Relaxed structures: RbNa2SbO4

Biaxial strain was applied to RbNa2SbO4 in the (001) plane. Positive strain is tensile. Indices refer to the conventional cell of the ordered crystal (I-42m). The atoms and the rest of the lattice relaxed, so that the only stress is the imposed one.

RbNa2SbO4 (I-42m), relaxed in r2SCAN+D3(BJ) (our DFT code):
{"group": "I-42m", "cell": {"a": 5.928, "c": 7.545}, "sites": [["Na", "4d", 0, 0.5, 0.25], ["O", "8i", 0.1851, 0.1851, 0.3582], ["Rb", "2a", 0, 0, 0], ["Sb", "2b", 0, 0, 0.5]]}

RbNa2SbO4 (I-42m), +1% biaxial strain in the (001) plane, relaxed in r2SCAN (our DFT code):
{"group": "I-42m", "cell": {"a": 6.011, "c": 7.572}, "sites": [["Na", "4d", 0, 0.5, 0.25], ["O", "8i", 0.1831, 0.1831, 0.3585], ["Rb", "2a", 0, 0, 0], ["Sb", "2b", 0, 0, 0.5]]}

RbNa2SbO4 (I-42m), +1% biaxial strain in the (001) plane, relaxed in PBEsol (VASP):
{"group": "I-42m", "cell": {"a": 6.02, "c": 7.579}, "sites": [["Na", "4d", 0, 0.5, 0.25], ["O", "8i", 0.1848, 0.1848, 0.3581], ["Rb", "2a", 0, 0, 0], ["Sb", "2b", 0, 0, 0.5]]}

RbNa2SbO4 (I-42m), +1% biaxial strain in the (001) plane, relaxed in r2SCAN+D3(BJ) (our DFT code):
{"group": "I-42m", "cell": {"a": 5.987, "c": 7.467}, "sites": [["Na", "4d", 0, 0.5, 0.25], ["O", "8i", 0.1839, 0.1839, 0.3573], ["Rb", "2a", 0, 0, 0], ["Sb", "2b", 0, 0, 0.5]]}

RbNa2SbO4 (I-42m), +2% biaxial strain in the (001) plane, relaxed in r2SCAN (our DFT code):
{"group": "I-42m", "cell": {"a": 6.07, "c": 7.501}, "sites": [["Na", "4d", 0, 0.5, 0.25], ["O", "8i", 0.1818, 0.1818, 0.3577], ["Rb", "2a", 0, 0, 0], ["Sb", "2b", 0, 0, 0.5]]}

RbNa2SbO4 (I-42m), +2% biaxial strain in the (001) plane, relaxed in PBEsol (VASP):
{"group": "I-42m", "cell": {"a": 6.08, "c": 7.5}, "sites": [["Na", "4d", 0, 0.5, 0.25], ["O", "8i", 0.1835, 0.1835, 0.3569], ["Rb", "2a", 0, 0, 0], ["Sb", "2b", 0, 0, 0.5]]}

RbNa2SbO4 (I-42m), +2% biaxial strain in the (001) plane, relaxed in r2SCAN+D3(BJ) (our DFT code):
{"group": "I-42m", "cell": {"a": 6.046, "c": 7.4}, "sites": [["Na", "4d", 0, 0.5, 0.25], ["O", "8i", 0.1827, 0.1827, 0.3565], ["Rb", "2a", 0, 0, 0], ["Sb", "2b", 0, 0, 0.5]]}

RbNa2SbO4 (I-42m), +3% biaxial strain in the (001) plane, relaxed in r2SCAN (our DFT code):
{"group": "I-42m", "cell": {"a": 6.13, "c": 7.44}, "sites": [["Na", "4d", 0, 0.5, 0.25], ["O", "8i", 0.1805, 0.1805, 0.3568], ["Rb", "2a", 0, 0, 0], ["Sb", "2b", 0, 0, 0.5]]}

RbNa2SbO4 (I-42m), +3% biaxial strain in the (001) plane, relaxed in PBEsol (VASP):
{"group": "I-42m", "cell": {"a": 6.14, "c": 7.435}, "sites": [["Na", "4d", 0, 0.5, 0.25], ["O", "8i", 0.1821, 0.1821, 0.3559], ["Rb", "2a", 0, 0, 0], ["Sb", "2b", 0, 0, 0.5]]}

RbNa2SbO4 (I-42m), +3% biaxial strain in the (001) plane, relaxed in r2SCAN+D3(BJ) (our DFT code):
{"group": "I-42m", "cell": {"a": 6.106, "c": 7.344}, "sites": [["Na", "4d", 0, 0.5, 0.25], ["O", "8i", 0.1814, 0.1814, 0.3557], ["Rb", "2a", 0, 0, 0], ["Sb", "2b", 0, 0, 0.5]]}

RbNa2SbO4 (I-42m), +3% biaxial strain in the (001) plane, other dimensions held, relaxed in r2SCAN (our DFT code):
{"group": "I-42m", "cell": {"a": 6.13, "c": 7.658}, "sites": [["Na", "4d", 0, 0.5, 0.25], ["O", "8i", 0.18, 0.18, 0.3596], ["Rb", "2a", 0, 0, 0], ["Sb", "2b", 0, 0, 0.5]]}

RbNa2SbO4 (I-42m), +3% biaxial strain in the (001) plane, other dimensions held, relaxed in PBEsol (VASP):
{"group": "I-42m", "cell": {"a": 6.14, "c": 7.674}, "sites": [["Na", "4d", 0, 0.5, 0.25], ["O", "8i", 0.1816, 0.1816, 0.3591], ["Rb", "2a", 0, 0, 0], ["Sb", "2b", 0, 0, 0.5]]}

RbNa2SbO4 (I-42m), +3% biaxial strain in the (001) plane, other dimensions held, relaxed in r2SCAN+D3(BJ) (our DFT code):
{"group": "I-42m", "cell": {"a": 6.106, "c": 7.545}, "sites": [["Na", "4d", 0, 0.5, 0.25], ["O", "8i", 0.1808, 0.1808, 0.3582], ["Rb", "2a", 0, 0, 0], ["Sb", "2b", 0, 0, 0.5]]}
